Relaxed structures: F-43m GaP(110) on R-3m RbSmO2(10-14)

4 cells of GaP(110) on 3 of RbSmO2(10-14), with [1-10] along [20-2-1]; the film is strained by +0.2% and −1.4% in the plane and +0.6% along its normal. The learned potential PET-MAD placed the film on the substrate, for up to three pairs of terminations. DFT then relaxed up to 6 Å on each side of the interface, with the rest of the substrate held and the rest of the film rigid, and the same atoms of each slab alone.

The interface (40 Ga, 42 O, 40 P, 21 Rb and 21 Sm atoms), relaxed in r2SCAN+rVV10:
164
Lattice="0 7.7012 0 -10.7161 0 0 0 0 50.4" pbc="T T F"
Rb -10.707 5.52 7.008
Rb -7.135 5.52 7.008
Rb -3.563 5.52 7.008
O -8.933 0.279 7.259
O -5.361 0.279 7.259
O -1.789 0.279 7.259
Sm -7.147 1.642 7.5
Sm -3.575 1.642 7.5
Sm -0.003 1.642 7.5
O -8.93 3.217 7.604
O -5.358 3.217 7.604
O -1.786 3.217 7.604
O -7.144 1.851 9.656
O -3.572 1.851 9.656
O 0 1.851 9.656
Sm -8.932 3.369 9.863
Sm -5.36 3.369 9.863
Sm -1.788 3.369 9.863
Rb -8.926 7.115 9.877
Rb -5.354 7.115 9.877
Rb -1.782 7.115 9.877
O -7.145 4.831 10.148
O -3.573 4.831 10.148
O -0.001 4.831 10.148
O -8.93 3.377 12.179
O -5.358 3.377 12.179
O -1.786 3.377 12.179
Rb -7.144 1.074 12.418
Rb -3.572 1.074 12.418
Rb 0 1.074 12.418
Sm -7.144 4.925 12.418
Sm -3.572 4.925 12.418
Sm 0 4.925 12.418
O -8.93 6.472 12.657
O -5.358 6.472 12.657
O -1.786 6.472 12.657
O -7.144 5.033 14.791
O -3.572 5.033 14.791
O 0 5.033 14.791
Rb -8.93 2.731 15.03
Rb -5.358 2.731 15.03
Rb -1.786 2.731 15.03
Sm -8.93 6.581 15.03
Sm -5.358 6.581 15.03
Sm -1.786 6.581 15.03
O -7.144 0.428 15.27
O -3.572 0.428 15.27
O 0 0.428 15.27
O -8.93 6.69 17.403
O -5.358 6.69 17.403
O -1.786 6.69 17.403
Sm -7.144 0.537 17.643
Sm -3.572 0.537 17.643
Sm 0 0.537 17.643
Rb -7.144 4.387 17.643
Rb -3.572 4.387 17.643
Rb 0 4.387 17.643
O -8.93 2.085 17.882
O -5.358 2.085 17.882
O -1.786 2.085 17.882
O -7.126 0.644 20.006
O -3.562 0.632 20.006
O -0.006 0.622 20.005
Sm -5.35 2.164 20.241
Rb -8.929 6.04 20.244
Rb -5.37 6.03 20.228
Sm -8.93 2.128 20.27
Sm -1.768 2.173 20.298
Rb -1.75 6.077 20.276
O -7.137 3.705 20.496
O -3.536 3.744 20.57
O -0.009 3.732 20.605
O -8.91 2.238 22.572
O -5.335 2.279 22.566
O -1.77 2.284 22.597
Sm -7.14 3.883 22.747
Rb -3.625 0.023 22.848
O -8.932 5.279 22.822
Sm -10.593 3.745 22.899
Sm -3.653 3.754 22.874
O -5.334 5.273 22.873
Rb -7.078 7.691 23.045
Rb -10.702 7.656 23.24
O -1.627 5.135 23.92
Ga -2.135 5.252 25.699
P -8.76 3.377 25.799
P -3.51 3.327 25.896
P -3.49 7.192 25.911
P -8.754 7.254 25.897
Ga -2.368 1.419 26.395
Ga -7.64 5.309 26.425
Ga -7.643 1.476 26.506
P -0.702 5.293 27.744
P -0.608 1.456 27.914
Ga -10.019 3.424 27.868
Ga -4.622 3.381 27.927
Ga -10.038 7.182 27.896
Ga -4.603 7.208 27.938
P -5.947 1.446 28.034
P -5.967 5.297 27.998
P -8.695 3.37 29.845
Ga -1.919 5.29 29.801
Ga -7.357 1.437 29.915
Ga -1.956 1.448 29.877
P -3.292 3.379 29.869
Ga -7.347 5.29 29.91
P -8.699 7.209 29.855
P -3.285 7.21 29.881
P -5.978 1.437 31.803
P -0.62 1.437 31.803
Ga -9.994 3.362 31.803
Ga -4.636 3.362 31.803
P -5.978 5.287 31.803
P -0.62 5.287 31.803
Ga -9.994 7.212 31.803
Ga -4.636 7.212 31.803
Ga -7.315 1.437 33.736
Ga -1.957 1.437 33.736
P -8.657 3.362 33.736
P -3.299 3.362 33.736
Ga -7.315 5.287 33.736
Ga -1.957 5.287 33.736
P -8.657 7.213 33.736
P -3.299 7.213 33.736
P -5.978 1.437 35.669
P -0.62 1.437 35.669
Ga -9.994 3.362 35.669
Ga -4.636 3.362 35.669
P -5.978 5.287 35.669
P -0.62 5.287 35.669
Ga -9.994 7.212 35.669
Ga -4.636 7.212 35.669
Ga -7.315 1.437 37.602
Ga -1.957 1.437 37.602
P -8.657 3.362 37.602
P -3.299 3.362 37.602
Ga -7.315 5.287 37.602
Ga -1.957 5.287 37.602
P -8.657 7.213 37.602
P -3.299 7.213 37.602
P -6.002 1.437 39.549
P -0.643 1.437 39.549
Ga -10.011 3.362 39.508
Ga -4.653 3.362 39.508
P -6.002 5.287 39.549
P -0.643 5.287 39.549
Ga -10.011 7.212 39.508
Ga -4.653 7.212 39.508
P -8.659 3.36 41.444
P -3.3 3.36 41.444
P -8.659 7.21 41.444
P -3.3 7.21 41.444
Ga -7.313 1.435 41.537
Ga -1.955 1.435 41.537
Ga -7.313 5.285 41.537
Ga -1.955 5.285 41.537
Ga -10.373 3.358 43.005
Ga -5.015 3.358 43.005
Ga -10.373 7.209 43.005
Ga -5.015 7.209 43.005
P -6.146 1.432 43.608
P -0.788 1.432 43.608
P -6.146 5.282 43.608
P -0.788 5.282 43.608

The strained slab of F-43m GaP(110) alone (40 Ga and 40 P atoms), relaxed in r2SCAN+rVV10:
80
Lattice="0 7.7012 0 -10.7161 0 0 0 0 32" pbc="T T F"
P -8.74 3.29 7.096
P -3.381 3.289 7.096
P -8.74 7.141 7.096
P -3.382 7.14 7.095
Ga -7.61 1.365 7.697
Ga -2.252 1.364 7.696
Ga -7.61 5.216 7.696
Ga -2.251 5.216 7.696
Ga -9.906 3.292 9.165
Ga -4.548 3.291 9.164
Ga -9.906 7.143 9.165
Ga -4.548 7.142 9.165
P -5.893 1.366 9.254
P -0.535 1.368 9.255
P -5.893 5.217 9.254
P -0.536 5.217 9.254
Ga -7.242 1.369 11.193
Ga -1.884 1.368 11.192
P -8.591 3.294 11.152
P -3.235 3.293 11.152
Ga -7.242 5.22 11.193
Ga -1.884 5.219 11.193
P -8.592 7.144 11.152
P -3.234 7.144 11.152
P -5.889 1.369 13.1
P -0.531 1.369 13.1
Ga -9.905 3.294 13.099
Ga -4.547 3.294 13.099
P -5.889 5.22 13.1
P -0.531 5.22 13.1
Ga -9.905 7.144 13.099
Ga -4.547 7.144 13.099
Ga -7.226 1.369 15.033
Ga -1.868 1.369 15.033
P -8.568 3.294 15.033
P -3.21 3.294 15.033
Ga -7.226 5.219 15.033
Ga -1.868 5.219 15.033
P -8.568 7.145 15.033
P -3.21 7.145 15.033
P -5.889 1.369 16.966
P -0.531 1.369 16.966
Ga -9.905 3.294 16.966
Ga -4.547 3.294 16.966
P -5.889 5.22 16.966
P -0.531 5.22 16.966
Ga -9.905 7.144 16.966
Ga -4.547 7.144 16.966
Ga -7.226 1.369 18.899
Ga -1.868 1.369 18.899
P -8.568 3.294 18.899
P -3.21 3.294 18.899
Ga -7.226 5.219 18.899
Ga -1.868 5.219 18.899
P -8.568 7.145 18.899
P -3.21 7.145 18.899
P -5.912 1.369 20.845
P -0.554 1.369 20.845
Ga -9.922 3.294 20.805
Ga -4.564 3.294 20.805
P -5.912 5.219 20.845
P -0.554 5.219 20.845
Ga -9.922 7.145 20.805
Ga -4.564 7.145 20.805
P -8.569 3.292 22.74
P -3.211 3.292 22.74
P -8.569 7.143 22.74
P -3.211 7.143 22.74
Ga -7.224 1.367 22.834
Ga -1.866 1.367 22.834
Ga -7.224 5.218 22.834
Ga -1.866 5.218 22.834
Ga -10.284 3.29 24.302
Ga -4.926 3.29 24.302
Ga -10.284 7.141 24.302
Ga -4.926 7.141 24.302
P -6.057 1.364 24.905
P -0.699 1.364 24.905
P -6.057 5.215 24.905
P -0.699 5.215 24.905
